Relaxed point defects in LaP3O9 (C2221)

Each is one defect in a periodic cell, named by the atoms that it adds and removes. Nearby atoms may have rearranged, and its site needn't be the most stable one. Unless it was free, the lattice is the bulk crystal's, which may come from another functional.

One La vacancy (La5O54P18, net moment 1 μB), relaxed in r2SCAN:
77
Lattice="-4.339 -5.657 7.4241 -4.339 5.657 7.4241 -17.356 0 7.4241" pbc="T T T"
O -1.719 -0.372 1.223
O -2.933 1.451 3.356
P -6.445 0.028 3.687
O -3.039 -1.414 3.88
O -5.548 -1.228 4.007
P -4.172 1.962 3.98
O -7.28 0.284 4.914
O -4.218 1.371 5.478
O -9.967 0.243 6.22
P -4.31 1.956 6.95
O -4.174 3.423 7.044
O -8.563 -2.142 7.087
O -14.117 -0.793 7.109
O -11.637 -1.261 7.278
O -5.567 -1.319 7.271
La -7.575 0.056 7.431
P -10.725 0.028 7.491
O -5.54 1.379 7.589
O -14.215 0.561 7.705
O -11.772 1.197 7.728
O -8.483 2.292 7.675
O -7.666 -4.352 7.793
P -13.032 -1.739 7.836
P -8.914 3.709 7.76
O -9.899 -0.105 8.72
O -8.787 4.288 9.238
O -13.064 -1.294 9.315
O -7.161 -0.248 9.781
O -15.999 -0.38 10.089
O -13.21 -3.403 10.71
O -8.885 2.25 10.736
P -8.627 3.705 10.72
O -9.79 -4.454 10.776
P -12.892 -1.961 10.807
O -14.225 1.217 10.829
La -18.372 -0.062 10.91
O -11.716 1.373 10.921
O -17.436 2.22 10.882
O -15.949 -4.129 11.004
P -15.12 -0.036 11.229
O -11.574 -1.542 11.317
La -9.659 0.034 11.35
O -8.794 -2.248 11.377
O -13.184 3.422 11.367
P -12.955 1.958 11.483
O -16.028 4.263 11.529
P -17.263 -3.722 11.553
O -14.054 -1.186 11.566
O -17.602 -2.293 11.697
O -7.299 0.273 12.237
O -15.854 0.225 12.519
O -17.374 -4.449 13.02
O -13.095 1.48 13.002
O -18.625 0.128 13.574
O -10.341 0.332 13.589
O -12.199 -1.053 14.405
P -17.497 -4.041 14.51
P -13.191 2.06 14.479
O -20.444 -1.234 14.572
O -14.627 -1.606 14.696
P -19.477 -0.014 14.799
P -11.098 0.039 14.83
La -16.313 0.069 14.847
O -17.826 -2.672 14.878
O -17.577 2.511 14.92
O -14.494 1.586 15.049
O -20.409 1.236 15.053
O -21.599 -3.409 15.164
P -21.691 -1.941 15.287
O -18.646 -0.159 16.05
O -21.51 -1.399 16.769
O -15.979 -0.168 17.309
O -22.747 1.163 18.195
P -21.559 -1.976 18.277
P -23.789 -0.015 18.499
La -18.407 -0.001 18.563
O -22.87 -1.268 18.851
